Relaxed structures from a DFT study of Ti on Ta's site at the 1/2⟨111⟩ edge dislocation in Ta (Im-3m)

They can include metastable forms and reference structures, such as a clean host or a free molecule. Learned potentials proposed many of the starting structures, and made any amorphous part.

The defect in the dipole's cell (Ta413Ti), relaxed in PBEsol with the first 230 atoms held:
414
Lattice="32.7401 0 0 0.522 27.8847 -2.6796 0 0 8.0389" pbc="T T T"
Ta 11.855 17.828 -1.352
Ta 14.636 17.769 -1.359
Ta 6.124 22.392 -1.351
Ta 14.77 22.425 -1.352
Ta 9.01 22.459 -1.354
Ta 11.891 22.471 -1.352
Ta 20.839 26.683 -1.354
Ta 3.021 26.77 -1.357
Ta 6.016 26.922 -1.368
Ta 8.977 27.024 -1.365
Ta 6.289 17.736 -1.341
Ta 9.064 17.816 -1.35
Ta 17.841 26.846 -1.341
Ta 11.919 27.045 -1.347
Ta 14.866 26.98 -1.337
Ta 6.184 5.792 -0.051
Ta 9.29 5.956 -0.074
Ta 5.526 10.532 -0.064
Ta 8.22 10.731 -0.057
Ta 27.271 0.84 -0.009
Ta 24.329 0.877 -0.025
Ta 30.217 0.892 0.003
Ta 0.45 1.016 0.001
Ta 21.366 0.99 -0.026
Ta 18.372 1.148 -0.014
Ta 3.452 1.175 -0.011
Ta 6.456 1.334 -0.024
Ta 15.372 1.312 -0.002
Ta 9.433 1.44 -0.022
Ta 12.394 1.43 0
Ta 24.4 5.441 -0.013
Ta 27.278 5.415 -0.011
Ta 30.16 5.448 -0.01
Ta 0.31 5.53 -0.017
Ta 21.514 5.519 -0.007
Ta 3.221 5.647 -0.031
Ta 18.609 5.633 0.006
Ta 15.654 5.775 0.022
Ta 16.301 10.52 0.037
Ta 13.612 10.721 0.035
Ta 10.917 10.816 -0.008
Ta 8.166 15.443 -0.017
Ta 13.68 15.44 -0.005
Ta 10.923 15.487 -0.01
Ta 8.097 20.133 -0.005
Ta 13.757 20.134 -0.019
Ta 10.927 20.164 -0.012
Ta 5.075 24.625 -0.025
Ta 16.786 24.638 0.001
Ta 8.014 24.724 -0.022
Ta 13.852 24.733 -0.004
Ta 10.933 24.766 -0.014
Ta 12.561 5.95 0.053
Ta 7.46 8.271 1.176
Ta 10.058 8.4 1.231
Ta 26.304 3.124 1.326
Ta 29.222 3.143 1.336
Ta 23.382 3.18 1.318
Ta 32.152 3.226 1.341
Ta 20.44 3.291 1.316
Ta 2.375 3.358 1.334
Ta 17.459 3.445 1.331
Ta 5.379 3.523 1.317
Ta 14.437 3.62 1.349
Ta 8.407 3.675 1.308
Ta 11.422 3.705 1.332
Ta 2.052 7.918 1.29
Ta 4.8 8.064 1.252
Ta 7.261 13.045 1.297
Ta 10 13.134 1.318
Ta 15.557 17.735 1.316
Ta 7.211 17.77 1.335
Ta 9.994 17.827 1.328
Ta 12.784 17.816 1.326
Ta 7.087 22.419 1.327
Ta 15.732 22.398 1.326
Ta 9.971 22.469 1.326
Ta 12.85 22.462 1.329
Ta 1.018 26.662 1.331
Ta 4.022 26.824 1.318
Ta 18.84 26.792 1.334
Ta 15.854 26.941 1.343
Ta 7.006 26.964 1.311
Ta 9.959 27.041 1.319
Ta 12.899 27.032 1.338
Ta 17.931 8 1.388
Ta 15.235 8.176 1.435
Ta 15.479 12.982 1.357
Ta 12.756 13.113 1.352
Ta 12.629 8.385 1.503
Ta 4.202 5.692 2.644
Ta 7.202 5.856 2.614
Ta 10.363 5.958 2.646
Ta 6.424 10.602 2.617
Ta 9.121 10.777 2.63
Ta 28.251 0.848 2.677
Ta 22.357 0.944 2.652
Ta 25.311 0.855 2.658
Ta 31.204 0.927 2.684
Ta 1.449 1.067 2.677
Ta 19.371 1.094 2.661
Ta 4.454 1.229 2.664
Ta 16.371 1.258 2.674
Ta 7.45 1.376 2.654
Ta 13.385 1.398 2.68
Ta 10.42 1.453 2.664
Ta 25.359 5.426 2.667
Ta 28.238 5.42 2.67
Ta 22.477 5.488 2.669
Ta 31.122 5.47 2.668
Ta 1.277 5.566 2.659
Ta 19.581 5.592 2.681
Ta 16.645 5.724 2.694
Ta 13.601 5.907 2.734
Ta 17.199 10.456 2.713
Ta 14.51 10.66 2.716
Ta 11.815 10.803 2.696
Ta 6.336 15.366 2.664
Ta 14.595 15.405 2.675
Ta 9.084 15.467 2.664
Ta 11.843 15.481 2.672
Ta 6.216 20.083 2.682
Ta 9.04 20.15 2.671
Ta 14.699 20.112 2.657
Ta 11.871 20.161 2.666
Ta 17.771 24.595 2.679
Ta 6.058 24.664 2.655
Ta 8.988 24.746 2.66
Ta 14.828 24.707 2.678
Ta 11.906 24.763 2.67
Ta 8.321 8.349 3.827
Ta 5.696 8.124 3.917
Ta 27.276 3.122 4.009
Ta 21.424 3.248 3.995
Ta 24.357 3.154 4
Ta 30.196 3.165 4.017
Ta 0.395 3.265 4.02
Ta 3.371 3.411 4.008
Ta 18.457 3.39 4.005
Ta 6.389 3.582 3.99
Ta 15.448 3.561 4.022
Ta 9.412 3.696 3.997
Ta 12.428 3.689 4.02
Ta 2.975 7.963 3.957
Ta 10.906 8.393 4.021
Ta 5.456 12.93 3.983
Ta 16.379 12.921 4.033
Ta 8.17 13.087 3.979
Ta 10.92 13.139 4.009
Ta 13.668 13.081 4.038
Ta 8.136 17.797 4.011
Ta 10.925 17.831 4.008
Ta 13.711 17.797 4.004
Ta 5.159 22.36 4.012
Ta 8.049 22.442 4.005
Ta 13.809 22.446 4.009
Ta 16.695 22.367 4.003
Ta 10.931 22.473 4.006
Ta 2.019 26.716 4.007
Ta 19.839 26.737 4.01
Ta 5.021 26.875 3.994
Ta 16.845 26.896 4.022
Ta 7.993 26.998 3.992
Ta 10.939 27.048 4.005
Ta 13.882 27.01 4.021
Ta 18.849 7.953 4.055
Ta 16.126 8.109 4.093
Ta 13.497 8.335 4.184
Ta 26.291 0.843 5.343
Ta 23.344 0.906 5.332
Ta 20.37 1.039 5.337
Ta 17.372 1.202 5.349
Ta 5.456 1.284 5.339
Ta 8.444 1.413 5.335
Ta 26.318 5.417 5.347
Ta 29.198 5.43 5.35
Ta 23.439 5.462 5.347
Ta 32.085 5.498 5.346
Ta 2.246 5.605 5.333
Ta 5.189 5.74 5.317
Ta 8.249 5.922 5.276
Ta 4.627 10.466 5.299
Ta 7.32 10.672 5.3
Ta 10.018 10.806 5.327
Ta 7.25 15.409 5.342
Ta 10.004 15.482 5.346
Ta 12.814 20.15 5.343
Ta 15.638 20.085 5.333
Ta 9.983 20.16 5.349
Ta 4.088 24.581 5.337
Ta 7.038 24.697 5.336
Ta 9.961 24.76 5.342
Ta 29.233 0.866 5.36
Ta 32.195 0.968 5.363
Ta 2.45 1.121 5.352
Ta 11.407 1.449 5.353
Ta 14.378 1.357 5.36
Ta 20.549 5.554 5.356
Ta 17.63 5.677 5.368
Ta 14.644 5.837 5.394
Ta 11.507 5.959 5.377
Ta 15.404 10.589 5.397
Ta 12.712 10.77 5.39
Ta 15.508 15.362 5.352
Ta 12.762 15.465 5.354
Ta 7.156 20.11 5.358
Ta 15.805 24.675 5.359
Ta 12.879 24.753 5.352
Ta 9.189 8.391 6.52
Ta 3.892 8.011 6.624
Ta 6.586 8.191 6.572
Ta 25.331 3.135 6.682
Ta 28.249 3.129 6.692
Ta 22.405 3.211 6.675
Ta 31.172 3.193 6.699
Ta 1.382 3.31 6.697
Ta 19.451 3.338 6.679
Ta 4.373 3.466 6.682
Ta 16.456 3.501 6.696
Ta 7.401 3.637 6.664
Ta 10.419 3.708 6.684
Ta 13.432 3.663 6.708
Ta 19.771 7.909 6.722
Ta 6.357 12.991 6.659
Ta 14.575 13.037 6.719
Ta 9.083 13.117 6.666
Ta 11.839 13.132 6.7
Ta 17.023 8.051 6.76
Ta 14.357 8.252 6.83
Ta 11.758 8.401 6.805
Ta 25.507 17.115 -1.418
Ta 22.808 17.296 -1.405
Ta 20.112 17.491 -1.394
Ta 17.393 17.65 -1.374
Ta 26.716 21.921 -1.381
Ta 23.566 22.05 -1.399
Ta 20.58 22.208 -1.373
Ta 17.661 22.331 -1.36
Ta 26.803 26.436 -1.357
Ta 23.834 26.528 -1.364
Ta 28.187 17.074 -1.322
Ta 30.88 17.223 -1.297
Ta 0.832 17.426 -1.301
Ta 3.543 17.599 -1.323
Ta 29.964 21.971 -1.279
Ta 33.02 22.151 -1.322
Ta 3.223 22.284 -1.337
Ta 29.766 26.476 -1.339
Ta 32.755 26.607 -1.344
Ta 24.712 19.549 -0.198
Ta 22.085 19.776 -0.1
Ta 19.361 19.931 -0.06
Ta 24.496 10.091 -0.009
Ta 27.282 10.055 -0.012
Ta 30.07 10.094 -0.015
Ta 21.731 10.192 0.003
Ta 32.836 10.197 -0.028
Ta 2.826 10.347 -0.049
Ta 18.999 10.338 0.022
Ta 27.286 14.744 -0.013
Ta 24.543 14.808 -0.047
Ta 30.031 14.807 0.023
Ta 21.83 14.965 -0.039
Ta 32.745 14.964 0.014
Ta 2.708 15.148 0.002
Ta 19.129 15.147 -0.026
Ta 5.424 15.317 -0.012
Ta 16.418 15.313 -0.01
Ta 27.295 19.487 -0.018
Ta 2.488 19.926 0.038
Ta 5.277 20.05 0.007
Ta 16.576 20.052 -0.03
Ta 25.785 24.195 -0.024
Ta 28.798 24.19 0
Ta 22.764 24.324 -0.026
Ta 31.823 24.31 0.005
Ta 2.1 24.48 -0.012
Ta 19.754 24.495 -0.009
Ta 32.503 19.769 0.079
Ta 29.876 19.543 0.177
Ta 26.337 7.727 1.329
Ta 29.169 7.74 1.324
Ta 23.508 7.776 1.338
Ta 31.993 7.807 1.313
Ta 26.365 12.407 1.323
Ta 29.123 12.42 1.333
Ta 23.612 12.483 1.319
Ta 31.869 12.528 1.332
Ta 20.885 12.627 1.33
Ta 1.851 12.688 1.32
Ta 18.179 12.799 1.345
Ta 4.555 12.867 1.308
Ta 26.389 17.075 1.293
Ta 23.7 17.227 1.274
Ta 21.011 17.429 1.28
Ta 18.303 17.601 1.301
Ta 24.614 21.978 1.259
Ta 21.567 22.161 1.302
Ta 4.192 22.323 1.337
Ta 18.628 22.293 1.314
Ta 27.79 26.434 1.332
Ta 24.827 26.487 1.315
Ta 30.76 26.514 1.341
Ta 21.84 26.626 1.322
Ta 20.7 7.87 1.352
Ta 29.07 17.113 1.392
Ta 31.773 17.291 1.384
Ta 1.733 17.488 1.373
Ta 4.453 17.649 1.351
Ta 27.853 21.922 1.354
Ta 31.014 22.039 1.38
Ta 1.268 22.198 1.352
Ta 25.581 19.498 2.481
Ta 1.01 10.242 2.646
Ta 3.727 10.405 2.624
Ta 25.459 14.783 2.647
Ta 22.733 14.905 2.635
Ta 20.029 15.088 2.649
Ta 22.977 19.711 2.557
Ta 20.279 19.886 2.606
Ta 17.509 20.016 2.643
Ta 23.776 24.265 2.647
Ta 25.422 10.071 2.668
Ta 28.213 10.06 2.668
Ta 30.996 10.121 2.661
Ta 22.649 10.153 2.678
Ta 19.905 10.286 2.694
Ta 28.207 14.749 2.679
Ta 30.939 14.851 2.705
Ta 0.904 15.026 2.689
Ta 3.61 15.207 2.678
Ta 17.323 15.26 2.665
Ta 0.659 19.828 2.745
Ta 3.412 19.971 2.705
Ta 26.79 24.178 2.664
Ta 29.804 24.214 2.688
Ta 20.753 24.44 2.665
Ta 32.833 24.369 2.678
Ta 3.096 24.532 2.662
Ta 28.143 19.477 2.788
Ta 30.734 19.625 2.822
Ta 24.609 17.168 3.948
Ta 25.651 21.929 3.946
Ta 27.281 7.723 4.007
Ta 0.189 7.841 3.988
Ta 21.633 7.834 4.025
Ta 24.45 7.754 4.015
Ta 30.111 7.757 4.001
Ta 24.528 12.449 3.997
Ta 27.283 12.398 4.006
Ta 30.039 12.45 4.015
Ta 21.791 12.575 4.005
Ta 32.778 12.577 4.009
Ta 2.753 12.747 3.995
Ta 19.08 12.741 4.02
Ti 27.288 17.038 4.004
Ta 21.919 17.364 3.958
Ta 2.631 17.546 4.046
Ta 19.215 17.548 3.972
Ta 5.368 17.695 4.024
Ta 16.478 17.695 3.991
Ta 22.557 22.111 3.973
Ta 32.028 22.101 4.046
Ta 2.249 22.242 4.027
Ta 19.602 22.251 3.989
Ta 28.776 26.447 4.019
Ta 25.817 26.454 3.996
Ta 22.84 26.573 3.997
Ta 31.755 26.557 4.02
Ta 29.969 17.165 4.066
Ta 32.663 17.36 4.061
Ta 28.928 21.927 4.069
Ta 26.446 19.474 5.218
Ta 23.855 19.634 5.198
Ta 26.352 10.059 5.346
Ta 29.143 10.073 5.346
Ta 31.918 10.157 5.336
Ta 1.92 10.293 5.318
Ta 26.366 14.749 5.334
Ta 23.635 14.852 5.31
Ta 20.931 15.027 5.325
Ta 18.228 15.205 5.338
Ta 21.189 19.834 5.273
Ta 18.438 19.975 5.312
Ta 24.781 24.222 5.328
Ta 21.756 24.384 5.339
Ta 23.57 10.118 5.354
Ta 20.815 10.236 5.368
Ta 18.098 10.395 5.388
Ta 29.114 14.781 5.367
Ta 31.842 14.903 5.38
Ta 1.806 15.089 5.365
Ta 4.516 15.263 5.351
Ta 1.569 19.88 5.412
Ta 4.343 20.012 5.373
Ta 27.793 24.176 5.351
Ta 30.81 24.254 5.37
Ta 1.098 24.425 5.353
Ta 18.76 24.547 5.355
Ta 29.007 19.496 5.532
Ta 31.61 19.704 5.463
Ta 25.393 7.737 6.691
Ta 28.225 7.728 6.686
Ta 22.569 7.802 6.701
Ta 31.053 7.78 6.676
Ta 1.123 7.877 6.66
Ta 25.443 12.419 6.679
Ta 28.201 12.407 6.689
Ta 22.699 12.526 6.681
Ta 30.955 12.484 6.694
Ta 0.946 12.631 6.683
Ta 19.982 12.683 6.694
Ta 3.655 12.805 6.671
Ta 17.28 12.859 6.708

The defect in the dipole's cell (Ta413Ti), relaxed in PBEsol with the first 232 atoms held:
414
Lattice="32.7401 0 0 0.522 27.8847 -2.6796 0 0 8.0389" pbc="T T T"
Ta 25.494 17.116 -1.394
Ta 26.711 21.93 -1.378
Ta 26.803 26.438 -1.357
Ta 23.833 26.528 -1.364
Ta 3.021 26.77 -1.357
Ta 28.187 17.083 -1.33
Ta 30.885 17.22 -1.304
Ta 0.838 17.426 -1.303
Ta 29.965 21.97 -1.281
Ta 33.022 22.151 -1.322
Ta 29.767 26.477 -1.339
Ta 32.755 26.607 -1.344
Ta 24.707 19.549 -0.19
Ta 6.184 5.792 -0.051
Ta 9.29 5.956 -0.074
Ta 5.526 10.532 -0.064
Ta 27.271 0.84 -0.009
Ta 24.329 0.877 -0.025
Ta 30.217 0.892 0.003
Ta 0.45 1.016 0.001
Ta 21.366 0.99 -0.026
Ta 3.452 1.175 -0.011
Ta 24.4 5.441 -0.013
Ta 27.278 5.415 -0.011
Ta 30.16 5.448 -0.01
Ta 0.31 5.53 -0.017
Ta 21.514 5.519 -0.007
Ta 3.221 5.647 -0.031
Ta 18.609 5.633 0.006
Ta 15.654 5.775 0.022
Ta 24.496 10.09 -0.008
Ta 27.282 10.057 -0.012
Ta 30.071 10.093 -0.016
Ta 21.73 10.191 0.004
Ta 32.836 10.195 -0.029
Ta 2.827 10.346 -0.049
Ta 18.999 10.337 0.022
Ta 27.287 14.749 -0.013
Ta 24.538 14.805 -0.042
Ta 30.036 14.803 0.017
Ta 32.749 14.962 0.012
Ta 27.296 19.495 -0.019
Ta 25.784 24.198 -0.024
Ta 28.8 24.193 -0.001
Ta 31.823 24.31 0.005
Ta 2.1 24.481 -0.013
Ta 12.561 5.95 0.053
Ta 32.509 19.768 0.077
Ta 29.882 19.544 0.167
Ta 7.46 8.271 1.176
Ta 10.058 8.4 1.231
Ta 26.304 3.124 1.326
Ta 29.222 3.143 1.336
Ta 23.382 3.18 1.318
Ta 32.152 3.226 1.341
Ta 20.44 3.291 1.316
Ta 2.375 3.358 1.334
Ta 17.459 3.445 1.331
Ta 5.379 3.523 1.317
Ta 14.437 3.62 1.349
Ta 8.407 3.675 1.308
Ta 11.422 3.705 1.332
Ta 26.337 7.727 1.329
Ta 29.168 7.74 1.324
Ta 23.509 7.775 1.338
Ta 31.992 7.807 1.313
Ta 2.052 7.918 1.29
Ta 4.8 8.064 1.252
Ta 26.363 12.407 1.323
Ta 29.122 12.422 1.332
Ta 23.611 12.481 1.321
Ta 31.87 12.525 1.331
Ta 1.853 12.686 1.319
Ta 26.391 17.084 1.301
Ta 24.613 21.978 1.26
Ta 27.791 26.436 1.332
Ta 24.826 26.488 1.315
Ta 30.761 26.514 1.341
Ta 1.018 26.662 1.331
Ta 20.7 7.869 1.353
Ta 17.931 8 1.388
Ta 15.235 8.176 1.435
Ta 29.084 17.113 1.366
Ta 31.781 17.29 1.379
Ta 1.737 17.488 1.371
Ta 27.856 21.93 1.352
Ta 31.011 22.037 1.38
Ta 1.268 22.199 1.351
Ta 12.629 8.385 1.503
Ta 25.575 19.501 2.494
Ta 4.202 5.692 2.644
Ta 7.202 5.856 2.614
Ta 10.363 5.958 2.646
Ta 1.011 10.242 2.645
Ta 3.728 10.404 2.624
Ta 6.424 10.602 2.617
Ta 25.45 14.774 2.645
Ta 23.775 24.265 2.647
Ta 28.251 0.848 2.677
Ta 22.357 0.944 2.652
Ta 25.311 0.855 2.658
Ta 31.204 0.927 2.684
Ta 1.449 1.067 2.677
Ta 4.454 1.229 2.664
Ta 25.359 5.426 2.667
Ta 28.238 5.42 2.67
Ta 22.477 5.488 2.669
Ta 31.122 5.47 2.668
Ta 1.277 5.566 2.659
Ta 19.581 5.592 2.681
Ta 16.645 5.724 2.694
Ta 13.601 5.907 2.734
Ta 25.423 10.071 2.669
Ta 28.213 10.061 2.667
Ta 30.996 10.12 2.661
Ta 22.649 10.151 2.679
Ta 19.905 10.285 2.695
Ta 28.207 14.755 2.678
Ta 30.944 14.846 2.698
Ta 0.909 15.026 2.688
Ta 0.666 19.828 2.743
Ta 26.79 24.183 2.664
Ta 29.805 24.215 2.688
Ta 32.833 24.369 2.678
Ta 28.145 19.488 2.77
Ta 30.743 19.623 2.818
Ta 8.321 8.349 3.827
Ta 5.696 8.124 3.917
Ta 25.653 21.937 3.944
Ta 27.276 3.122 4.009
Ta 21.424 3.248 3.995
Ta 24.357 3.154 4
Ta 30.196 3.165 4.017
Ta 0.395 3.265 4.02
Ta 3.371 3.411 4.008
Ta 18.457 3.39 4.005
Ta 6.389 3.582 3.99
Ta 15.448 3.561 4.022
Ta 9.412 3.696 3.997
Ta 12.428 3.689 4.02
Ta 27.281 7.724 4.008
Ta 0.189 7.84 3.988
Ta 21.633 7.833 4.026
Ta 24.45 7.754 4.015
Ta 30.111 7.757 4.001
Ta 2.975 7.963 3.957
Ta 10.906 8.393 4.021
Ta 24.526 12.447 4
Ta 27.283 12.402 4.006
Ta 30.04 12.447 4.013
Ta 21.789 12.573 4.006
Ta 32.78 12.575 4.008
Ta 2.755 12.745 3.994
Ta 27.288 17.072 4.005
Ta 24.593 17.164 3.961
Ta 32.027 22.1 4.046
Ta 28.777 26.449 4.018
Ta 25.816 26.456 3.996
Ta 22.84 26.574 3.997
Ta 31.755 26.557 4.019
Ta 2.019 26.716 4.007
Ta 18.849 7.953 4.055
Ta 16.126 8.109 4.093
Ta 29.986 17.161 4.052
Ta 32.679 17.36 4.059
Ta 28.924 21.933 4.071
Ta 13.497 8.335 4.184
Ta 26.445 19.487 5.234
Ta 26.291 0.843 5.343
Ta 23.344 0.906 5.332
Ta 20.37 1.039 5.337
Ta 26.318 5.417 5.347
Ta 29.198 5.43 5.35
Ta 23.439 5.462 5.347
Ta 32.085 5.498 5.346
Ta 2.246 5.605 5.333
Ta 5.189 5.74 5.317
Ta 8.249 5.922 5.276
Ta 26.352 10.06 5.348
Ta 29.143 10.073 5.346
Ta 31.918 10.155 5.336
Ta 1.921 10.292 5.318
Ta 4.627 10.466 5.299
Ta 23.631 14.848 5.316
Ta 26.367 14.756 5.335
Ta 24.78 24.224 5.327
Ta 29.233 0.866 5.36
Ta 32.195 0.968 5.363
Ta 2.45 1.121 5.352
Ta 20.549 5.554 5.356
Ta 17.63 5.677 5.368
Ta 14.644 5.837 5.394
Ta 11.507 5.959 5.377
Ta 23.571 10.117 5.355
Ta 20.815 10.236 5.369
Ta 29.124 14.773 5.369
Ta 31.848 14.901 5.376
Ta 1.809 15.088 5.364
Ta 27.793 24.181 5.35
Ta 30.811 24.254 5.37
Ta 1.099 24.425 5.352
Ta 29.014 19.499 5.517
Ta 31.619 19.701 5.46
Ta 9.189 8.391 6.52
Ta 3.892 8.011 6.624
Ta 6.586 8.191 6.572
Ta 25.331 3.135 6.682
Ta 28.249 3.129 6.692
Ta 22.405 3.211 6.675
Ta 31.172 3.193 6.699
Ta 1.382 3.31 6.697
Ta 19.451 3.338 6.679
Ta 4.373 3.466 6.682
Ta 16.456 3.501 6.696
Ta 7.401 3.637 6.664
Ta 10.419 3.708 6.684
Ta 13.432 3.663 6.708
Ta 25.393 7.737 6.691
Ta 28.225 7.728 6.686
Ta 22.569 7.802 6.701
Ta 31.052 7.78 6.677
Ta 1.123 7.877 6.66
Ta 19.771 7.909 6.722
Ta 25.444 12.422 6.681
Ta 28.203 12.407 6.689
Ta 22.698 12.524 6.682
Ta 30.956 12.482 6.692
Ta 0.948 12.629 6.683
Ta 3.656 12.804 6.67
Ta 17.023 8.051 6.76
Ta 14.357 8.252 6.83
Ta 11.758 8.401 6.805
Ta 22.8 17.294 -1.401
Ta 20.106 17.491 -1.393
Ta 17.386 17.651 -1.372
Ta 11.855 17.829 -1.35
Ta 14.628 17.782 -1.364
Ta 23.569 22.047 -1.399
Ta 20.579 22.208 -1.372
Ta 17.657 22.33 -1.359
Ta 14.76 22.416 -1.356
Ta 9.012 22.457 -1.354
Ta 20.838 26.682 -1.353
Ta 6.016 26.922 -1.368
Ta 8.978 27.022 -1.364
Ta 3.546 17.6 -1.323
Ta 6.29 17.735 -1.34
Ta 9.066 17.817 -1.35
Ta 3.225 22.285 -1.338
Ta 6.125 22.392 -1.349
Ta 11.892 22.473 -1.35
Ta 17.84 26.844 -1.341
Ta 11.919 27.044 -1.347
Ta 14.866 26.979 -1.336
Ta 8.22 10.731 -0.056
Ta 22.079 19.774 -0.098
Ta 19.355 19.932 -0.058
Ta 18.372 1.148 -0.014
Ta 6.456 1.333 -0.024
Ta 15.372 1.311 -0.002
Ta 9.433 1.44 -0.022
Ta 12.394 1.431 0
Ta 16.301 10.521 0.037
Ta 13.612 10.721 0.034
Ta 10.917 10.817 -0.007
Ta 21.825 14.964 -0.037
Ta 2.711 15.147 0.001
Ta 19.124 15.147 -0.026
Ta 5.426 15.317 -0.011
Ta 16.415 15.312 -0.009
Ta 8.167 15.445 -0.016
Ta 13.678 15.445 -0.006
Ta 10.924 15.487 -0.009
Ta 2.492 19.927 0.038
Ta 5.279 20.05 0.008
Ta 8.1 20.132 -0.005
Ta 13.756 20.134 -0.014
Ta 16.573 20.053 -0.032
Ta 10.936 20.164 -0.025
Ta 22.763 24.323 -0.026
Ta 19.753 24.494 -0.009
Ta 5.076 24.625 -0.024
Ta 16.787 24.638 0.003
Ta 8.015 24.722 -0.021
Ta 13.851 24.729 -0.004
Ta 10.933 24.764 -0.014
Ta 20.883 12.626 1.33
Ta 18.178 12.799 1.345
Ta 4.556 12.867 1.307
Ta 7.262 13.046 1.298
Ta 10.001 13.136 1.318
Ta 23.695 17.224 1.28
Ta 21.005 17.429 1.282
Ta 18.298 17.601 1.301
Ta 15.553 17.738 1.317
Ta 7.213 17.77 1.335
Ta 9.999 17.831 1.329
Ta 12.785 17.819 1.327
Ta 21.565 22.16 1.302
Ta 4.193 22.324 1.337
Ta 18.627 22.293 1.315
Ta 7.089 22.418 1.327
Ta 15.728 22.396 1.327
Ta 9.975 22.466 1.326
Ta 12.85 22.461 1.329
Ta 21.84 26.626 1.322
Ta 4.022 26.824 1.319
Ta 18.839 26.791 1.335
Ta 15.852 26.939 1.344
Ta 7.007 26.963 1.312
Ta 9.96 27.038 1.32
Ta 12.899 27.031 1.339
Ta 15.477 12.984 1.357
Ta 12.756 13.115 1.351
Ta 4.456 17.65 1.351
Ta 9.121 10.778 2.631
Ta 22.727 14.903 2.639
Ta 20.026 15.087 2.649
Ta 22.969 19.708 2.559
Ta 20.273 19.885 2.607
Ta 17.503 20.016 2.643
Ta 19.372 1.093 2.661
Ta 16.371 1.258 2.674
Ta 7.45 1.376 2.654
Ta 13.385 1.398 2.68
Ta 10.42 1.452 2.665
Ta 17.199 10.456 2.713
Ta 14.509 10.661 2.715
Ta 11.815 10.803 2.696
Ta 3.614 15.205 2.676
Ta 17.321 15.261 2.665
Ta 6.338 15.368 2.666
Ta 14.594 15.405 2.675
Ta 9.085 15.467 2.664
Ta 11.845 15.486 2.674
Ta 3.415 19.972 2.706
Ta 6.218 20.082 2.681
Ta 9.041 20.149 2.673
Ta 14.69 20.112 2.671
Ta 11.871 20.161 2.661
Ta 20.752 24.44 2.665
Ta 3.097 24.532 2.662
Ta 17.77 24.593 2.68
Ta 6.059 24.663 2.655
Ta 8.988 24.746 2.659
Ta 14.828 24.705 2.679
Ta 11.907 24.759 2.671
Ta 19.079 12.739 4.021
Ta 5.457 12.931 3.983
Ta 16.379 12.922 4.032
Ta 8.171 13.089 3.98
Ta 10.92 13.14 4.009
Ta 13.667 13.082 4.038
Ta 21.904 17.364 3.959
Ta 2.639 17.546 4.044
Ta 19.205 17.548 3.973
Ta 5.372 17.696 4.024
Ta 16.473 17.696 3.992
Ta 8.141 17.798 4.011
Ta 10.934 17.844 4.015
Ta 13.712 17.798 4.003
Ta 22.557 22.11 3.973
Ta 2.25 22.243 4.027
Ta 19.599 22.252 3.99
Ta 5.161 22.36 4.012
Ta 8.054 22.44 4.005
Ta 13.81 22.449 4.009
Ta 16.693 22.365 4.004
Ta 10.942 22.462 4.013
Ta 19.839 26.737 4.01
Ta 5.022 26.875 3.995
Ta 16.845 26.895 4.022
Ta 7.995 26.996 3.993
Ta 10.939 27.047 4.005
Ta 13.881 27.01 4.023
Ta 23.846 19.631 5.202
Ta 17.373 1.202 5.35
Ta 5.456 1.284 5.339
Ta 8.444 1.413 5.334
Ta 7.32 10.673 5.3
Ta 10.019 10.807 5.327
Ta 20.925 15.027 5.326
Ta 18.223 15.204 5.339
Ta 7.252 15.41 5.343
Ta 10.006 15.486 5.347
Ta 21.181 19.834 5.274
Ta 18.432 19.976 5.312
Ta 15.637 20.085 5.334
Ta 9.983 20.162 5.349
Ti 12.813 20.155 5.343
Ta 21.756 24.384 5.339
Ta 4.089 24.581 5.337
Ta 7.039 24.696 5.336
Ta 9.963 24.756 5.342
Ta 11.407 1.449 5.353
Ta 14.378 1.357 5.359
Ta 18.097 10.395 5.388
Ta 15.404 10.59 5.397
Ta 12.712 10.771 5.389
Ta 4.518 15.263 5.351
Ta 15.505 15.365 5.352
Ta 12.762 15.467 5.355
Ta 1.575 19.88 5.41
Ta 4.346 20.013 5.374
Ta 7.157 20.11 5.359
Ta 18.759 24.546 5.356
Ta 15.804 24.672 5.361
Ta 12.879 24.751 5.353
Ta 19.98 12.683 6.695
Ta 17.278 12.859 6.708
Ta 6.358 12.992 6.659
Ta 14.574 13.038 6.718
Ta 9.083 13.119 6.667
Ta 11.84 13.133 6.7
